Relaxed structures: P-6m2 WC(10-11) on Pm-3m TiTc(111)

6 cells of WC(10-11) on 4 of TiTc(111), with [10-1-2] along [1-21]; the film is strained by +0.2% and −0.2% in the plane and +0.1% along its normal. The learned potential PET-MAD placed the film on the substrate, for up to three pairs of terminations. DFT then relaxed up to 6 Å on each side of the interface, with the rest of the substrate held and the rest of the film rigid, and the same atoms of each slab alone.

The interface (42 C, 28 Tc, 28 Ti and 42 W atoms), relaxed in r2SCAN+rVV10:
140
Lattice="0 7.5641 0 -8.7343 0 0 0 0 38.4" pbc="T T F"
Ti -8.73 2.51 7.031
Ti -4.363 2.51 7.031
Ti -6.547 6.293 7.031
Ti -2.18 6.293 7.031
Tc -6.549 1.253 7.831
Tc -2.182 1.253 7.831
Tc -8.732 5.035 7.831
Tc -4.365 5.035 7.831
Ti -6.548 3.78 8.63
Ti -2.181 3.78 8.63
Ti -8.731 7.562 8.63
Ti -4.364 7.562 8.63
Tc -4.366 2.52 9.499
Tc 0.001 2.52 9.499
Tc -6.55 6.302 9.499
Tc -2.183 6.302 9.499
Ti -6.551 1.26 10.426
Ti -2.184 1.26 10.426
Ti -4.367 5.042 10.426
Ti 0 5.042 10.426
Tc -6.55 3.781 11.286
Tc -2.183 3.781 11.286
Tc -4.367 7.563 11.286
Tc 0.001 7.563 11.286
Ti -4.367 2.521 12.167
Ti 0 2.521 12.167
Ti -6.551 6.303 12.167
Ti -2.184 6.303 12.167
Tc -6.551 1.261 13.058
Tc -2.184 1.261 13.058
Tc -4.367 5.043 13.058
Tc 0 5.043 13.058
Ti -2.176 3.779 13.928
Ti -0.008 7.561 13.928
Ti -4.355 0.012 13.951
Ti -6.563 3.794 13.951
Tc -8.732 2.546 14.842
Tc -2.185 6.328 14.842
Tc -4.357 2.525 14.854
Tc -6.561 6.307 14.854
Ti -6.54 1.283 15.627
Ti -4.377 5.065 15.627
Ti -2.144 1.26 15.687
Ti -0.038 5.043 15.687
Tc -8.733 0.026 16.674
Tc -2.184 3.808 16.675
Tc -4.394 0.02 16.847
Tc -6.523 3.803 16.848
Ti -4.178 2.492 17.458
Ti -0.052 2.524 17.498
Ti -6.738 6.274 17.457
Ti -2.13 6.306 17.498
Tc -6.567 1.476 18.174
Tc -4.349 5.258 18.174
Tc -1.999 1.25 18.446
Tc -0.182 5.032 18.446
W -1.928 3.552 19.724
W -0.254 7.334 19.724
W -7.537 3.473 19.832
W -3.379 7.255 19.832
W -4.86 3.456 19.893
W -6.056 7.238 19.893
C -3.354 1.911 20.039
C -0.413 1.956 19.98
C -7.562 5.694 20.039
C -1.769 5.738 19.98
C -6.206 1.815 20.177
C -4.71 5.597 20.177
W -1.826 1.405 21.606
W -0.355 5.187 21.606
W -7.668 1.375 21.668
W -4.722 1.36 21.692
W -6.194 5.142 21.692
W -3.248 5.157 21.668
C -1.821 3.56 21.927
C -0.361 7.342 21.927
C -7.664 3.546 21.98
C -4.721 3.539 22.026
C -6.195 7.321 22.026
C -3.252 7.329 21.98
W -0.37 3.045 23.533
W -1.812 6.827 23.533
W -6.19 3.035 23.562
W -3.263 3.039 23.55
W -7.653 6.821 23.55
W -4.726 6.817 23.562
C -1.814 1.434 23.83
C -0.367 5.216 23.83
C -7.65 1.431 23.855
C -4.727 1.426 23.869
C -6.188 5.208 23.869
C -3.266 5.213 23.855
W -6.186 0.923 25.424
W -3.275 0.923 25.424
W -0.363 0.923 25.424
W -7.642 4.706 25.424
W -4.73 4.706 25.424
W -1.819 4.706 25.424
C -6.186 3.093 25.738
C -3.275 3.093 25.738
C -0.363 3.093 25.738
C -7.642 6.875 25.738
C -4.73 6.875 25.738
C -1.819 6.875 25.738
W -7.642 2.584 27.316
W -4.73 2.584 27.316
W -1.819 2.584 27.316
W -6.186 6.367 27.316
W -3.274 6.367 27.316
W -0.363 6.367 27.316
C -6.187 0.976 27.621
C -3.276 0.976 27.621
C -0.364 0.976 27.621
C -7.643 4.758 27.621
C -4.732 4.758 27.621
C -1.82 4.758 27.621
W -7.642 0.466 29.223
W -4.731 0.466 29.223
W -1.819 0.466 29.223
W -6.187 4.248 29.223
W -3.275 4.248 29.223
W -0.364 4.248 29.223
C -7.642 2.628 29.516
C -4.731 2.628 29.516
C -1.819 2.628 29.516
C -6.186 6.41 29.516
C -3.275 6.41 29.516
C -0.363 6.41 29.516
W -6.184 2.088 31.072
W -3.272 2.088 31.072
W -0.361 2.088 31.072
W -7.64 5.871 31.072
W -4.728 5.871 31.072
W -1.817 5.871 31.072
C -7.644 0.544 31.359
C -4.733 0.544 31.359
C -1.821 0.544 31.359
C -6.189 4.326 31.359
C -3.277 4.326 31.359
C -0.366 4.326 31.359

The strained slab of P-6m2 WC(10-11) alone (42 C and 42 W atoms), relaxed in r2SCAN+rVV10:
84
Lattice="0 7.5641 0 -8.7343 0 0 0 0 25.6" pbc="T T F"
W -7.641 3.495 7.042
W -4.73 3.495 7.042
W -1.818 3.495 7.042
W -6.185 7.277 7.042
W -3.274 7.277 7.042
W -0.362 7.277 7.042
C -6.185 1.893 7.286
C -3.274 1.893 7.286
C -0.362 1.893 7.286
C -7.641 5.675 7.286
C -4.73 5.675 7.286
C -1.818 5.675 7.286
W -7.641 1.395 8.857
W -4.73 1.395 8.857
W -1.818 1.395 8.857
W -6.185 5.177 8.857
W -3.274 5.177 8.857
W -0.362 5.177 8.857
C -7.641 3.558 9.136
C -4.73 3.558 9.136
C -1.818 3.558 9.136
C -6.185 7.34 9.136
C -3.274 7.34 9.136
C -0.362 7.34 9.136
W -6.185 3.054 10.734
W -3.274 3.054 10.734
W -0.362 3.054 10.734
W -7.641 6.836 10.734
W -4.73 6.836 10.734
W -1.818 6.836 10.734
C -7.641 1.445 11.04
C -4.73 1.445 11.04
C -1.818 1.445 11.04
C -6.185 5.227 11.04
C -3.274 5.227 11.04
C -0.362 5.227 11.04
W -6.185 0.937 12.612
W -3.274 0.937 12.612
W -0.362 0.937 12.612
W -7.641 4.719 12.612
W -4.73 4.719 12.612
W -1.818 4.719 12.612
C -6.185 3.106 12.926
C -3.274 3.106 12.926
C -0.362 3.106 12.926
C -7.641 6.888 12.926
C -4.73 6.888 12.926
C -1.818 6.888 12.926
W -7.641 2.598 14.504
W -4.729 2.598 14.504
W -1.818 2.598 14.504
W -6.185 6.38 14.504
W -3.274 6.38 14.504
W -0.362 6.38 14.504
C -6.187 0.99 14.809
C -3.275 0.99 14.809
C -0.364 0.99 14.809
C -7.642 4.772 14.809
C -4.731 4.772 14.809
C -1.82 4.772 14.809
W -7.642 0.479 16.411
W -4.73 0.479 16.411
W -1.819 0.479 16.411
W -6.186 4.261 16.411
W -3.275 4.261 16.411
W -0.363 4.261 16.411
C -7.641 2.642 16.703
C -4.73 2.642 16.703
C -1.819 2.642 16.703
C -6.186 6.424 16.703
C -3.274 6.424 16.703
C -0.363 6.424 16.703
W -6.183 2.102 18.26
W -3.272 2.102 18.26
W -0.36 2.102 18.26
W -7.639 5.884 18.26
W -4.728 5.884 18.26
W -1.816 5.884 18.26
C -7.644 0.557 18.547
C -4.732 0.557 18.547
C -1.821 0.557 18.547
C -6.188 4.339 18.547
C -3.276 4.339 18.547
C -0.365 4.339 18.547

The interface (42 C, 28 Tc, 28 Ti and 42 W atoms), relaxed in r2SCAN+rVV10:
140
Lattice="0 7.5641 0 -8.7343 0 0 0 0 38.4" pbc="T T F"
Tc -6.555 1.252 7.047
Tc -2.188 1.252 7.047
Tc -4.371 5.034 7.047
Tc -0.004 5.034 7.047
Ti -6.55 3.775 7.715
Ti -2.183 3.775 7.715
Ti -4.367 7.557 7.715
Ti 0 7.557 7.715
Tc -4.367 2.518 8.387
Tc 0 2.518 8.387
Tc -6.551 6.3 8.387
Tc -2.184 6.3 8.387
Ti -6.55 1.259 9.463
Ti -2.183 1.259 9.463
Ti -4.366 5.041 9.463
Ti 0.001 5.041 9.463
Tc -6.55 3.781 10.296
Tc -2.183 3.781 10.296
Tc -8.733 7.563 10.296
Tc -4.366 7.563 10.296
Ti -4.367 2.521 11.184
Ti 0 2.521 11.184
Ti -6.551 6.303 11.184
Ti -2.184 6.303 11.184
Tc -6.551 1.261 12.079
Tc -2.184 1.261 12.079
Tc -4.367 5.043 12.079
Tc 0 5.043 12.079
Ti -4.367 0 12.971
Ti 0 0 12.971
Ti -6.551 3.782 12.971
Ti -2.184 3.782 12.971
Tc -4.366 2.511 13.86
Tc -0.008 2.531 13.869
Tc -6.543 6.313 13.869
Tc -2.185 6.293 13.86
Ti -2.198 1.248 14.728
Ti -6.548 1.266 14.711
Ti -4.353 5.029 14.727
Ti -0.003 5.048 14.711
Tc 0 0.017 15.609
Tc -6.551 3.798 15.609
Tc -2.208 3.753 15.676
Tc -4.344 7.535 15.677
Ti -4.365 2.491 16.484
Ti -0.054 2.545 16.514
Ti -6.498 6.327 16.512
Ti -2.187 6.273 16.484
Tc -6.463 1.355 17.424
Tc -0.088 5.138 17.42
Tc -2.184 1.24 17.551
Tc -4.37 5.021 17.552
Ti -8.61 0.179 18.055
Ti -6.677 3.96 18.056
Ti -2.314 3.732 18.295
Ti -4.239 7.511 18.295
W -4.076 2.101 19.792
W -2.484 5.882 19.794
C -2.603 0.504 19.912
W -6.95 1.929 19.865
W -1.055 2.005 19.864
C -3.957 4.287 19.912
W -8.345 5.71 19.866
W -5.505 5.788 19.864
C -5.474 0.383 20.078
C -1.086 4.165 20.081
C -8.374 0.316 20.155
C -6.92 4.098 20.155
W -2.549 3.69 21.641
W -4.012 7.472 21.64
W -8.381 3.658 21.696
W -5.455 3.672 21.676
W -6.913 7.44 21.695
W -1.105 7.454 21.676
C -6.912 2.054 22.035
C -4.004 2.069 21.955
C -1.12 2.057 22.008
C -8.383 5.837 22.035
C -5.44 5.839 22.008
C -2.557 5.851 21.956
W -8.377 1.551 23.579
W -5.46 1.554 23.566
W -2.557 1.556 23.557
W -6.918 5.333 23.579
W -4.004 5.338 23.557
W -1.101 5.336 23.566
C -8.378 3.723 23.881
C -5.46 3.726 23.87
C -2.554 3.727 23.85
C -6.917 7.506 23.881
C -4.007 7.509 23.85
C -1.101 7.508 23.87
W -6.92 3.22 25.442
W -4.008 3.22 25.442
W -1.097 3.22 25.442
W -8.375 7.002 25.442
W -5.464 7.002 25.442
W -2.553 7.002 25.442
C -8.375 1.607 25.756
C -5.464 1.607 25.756
C -2.553 1.607 25.756
C -6.92 5.389 25.756
C -4.008 5.389 25.756
C -1.097 5.389 25.756
W -6.92 1.099 27.334
W -4.008 1.099 27.334
W -1.097 1.099 27.334
W -8.375 4.881 27.334
W -5.464 4.881 27.334
W -2.552 4.881 27.334
C -6.921 3.273 27.639
C -4.01 3.273 27.639
C -1.098 3.273 27.639
C -8.377 7.055 27.639
C -5.465 7.055 27.639
C -2.554 7.055 27.639
W -8.376 2.763 29.241
W -5.465 2.763 29.241
W -2.553 2.763 29.241
W -6.92 6.545 29.241
W -4.009 6.545 29.241
W -1.097 6.545 29.241
C -6.92 1.143 29.534
C -4.009 1.143 29.534
C -1.097 1.143 29.534
C -8.376 4.925 29.534
C -5.464 4.925 29.534
C -2.553 4.925 29.534
W -8.373 0.603 31.09
W -5.462 0.603 31.09
W -2.55 0.603 31.09
W -6.918 4.385 31.09
W -4.006 4.385 31.09
W -1.095 4.385 31.09
C -8.378 2.841 31.377
C -5.467 2.841 31.377
C -2.555 2.841 31.377
C -6.922 6.623 31.377
C -4.011 6.623 31.377
C -1.099 6.623 31.377
